Relaxed structures: Fm-3m BaF2(110) on F-43m TiPtSn(110)

1 cell of BaF2(110) on 1 of TiPtSn(110), with [1-10] along [1-10]; the film is strained by +0.4% and +0.4% in the plane and −0.3% along its normal. The learned potential PET-MAD placed the film on the substrate, for up to three pairs of terminations. DFT then relaxed up to 6 Å on each side of the interface, with the rest of the substrate held and the rest of the film rigid, and the same atoms of each slab alone.

The interface (9 Ba, 18 F, 11 Pt, 11 Sn and 11 Ti atoms), relaxed in r2SCAN+rVV10:
60
Lattice="4.3688 0 0 0 6.1785 0 0 0 56" pbc="T T F"
Sn 0.004 2.91 7.005
Pt 2.188 4.555 7.363
Ti 0.003 6.031 7.361
Sn 2.184 0.023 9.436
Pt 4.367 1.533 9.401
Ti 2.186 3.078 9.359
Sn 0 3.086 11.572
Pt 2.183 4.632 11.579
Ti 0.001 6.177 11.593
Sn 2.184 0 13.753
Pt 0 1.545 13.753
Ti 2.184 3.089 13.753
Ti 0 0 15.938
Sn 0 3.089 15.938
Pt 2.184 4.634 15.938
Sn 2.184 0 18.122
Pt 0 1.545 18.122
Ti 2.184 3.089 18.122
Ti 0 0 20.307
Sn 0 3.089 20.307
Pt 2.184 4.634 20.307
Sn 2.184 0 22.491
Pt 0 1.545 22.491
Ti 2.184 3.089 22.491
Sn 0 3.094 24.671
Pt 2.184 4.636 24.662
Ti 0 6.173 24.669
Sn 2.184 0.054 26.803
Pt 4.368 1.536 26.84
Ti 2.184 3.086 26.866
Pt 2.184 4.631 28.857
Ti 4.368 6.034 29.049
Sn 4.368 3.041 29.092
F 4.368 0.04 30.95
Ba 2.183 1.778 31.714
F 4.368 2.136 32.898
F 2.182 0.15 33.632
F 2.183 3.517 33.645
Ba 4.367 4.857 33.676
Ba 2.182 1.84 35.748
F 4.366 0.27 35.767
F 4.367 3.387 35.818
F 2.18 0.305 37.945
F 2.183 3.405 37.946
Ba 4.366 4.944 37.946
F 4.367 0.315 40.117
Ba 2.182 1.855 40.116
F 4.365 3.394 40.116
F 2.18 0.305 42.286
F 2.183 3.405 42.287
Ba 4.366 4.944 42.287
Ba 2.18 1.855 44.445
F 4.366 0.308 44.478
F 4.365 3.401 44.478
F 2.18 0.317 46.634
F 2.182 3.393 46.633
Ba 4.364 4.945 46.714
Ba 2.18 1.854 48.681
F 4.368 0.43 48.769
F 4.366 3.276 48.758

The strained slab of Fm-3m BaF2(110) alone (9 Ba and 18 F atoms), relaxed in r2SCAN+rVV10:
27
Lattice="4.3688 0 0 0 6.1785 0 0 0 30.72" pbc="T T F"
F 0.009 0.373 6.728
F 0.009 3.242 6.73
Ba 2.193 1.808 6.797
F 2.194 0.271 8.847
F 2.193 3.345 8.848
Ba 0.008 4.897 8.774
F 0.009 0.261 11.005
Ba 2.193 1.807 11.036
F 0.009 3.351 11.006
F 2.193 0.256 13.19
F 2.195 3.356 13.191
Ba 0.01 4.895 13.191
F 0.011 0.267 15.361
Ba 2.194 1.806 15.361
F 0.008 3.345 15.361
F 2.193 0.256 17.531
F 2.195 3.356 17.532
Ba 0.01 4.895 17.532
F 0.01 0.26 19.722
Ba 2.192 1.806 19.69
F 0.009 3.352 19.723
F 2.193 0.269 21.878
F 2.195 3.345 21.877
Ba 0.007 4.896 21.959
Ba 2.193 1.806 23.926
F 0.011 0.382 24.014
F 0.01 3.228 24.003
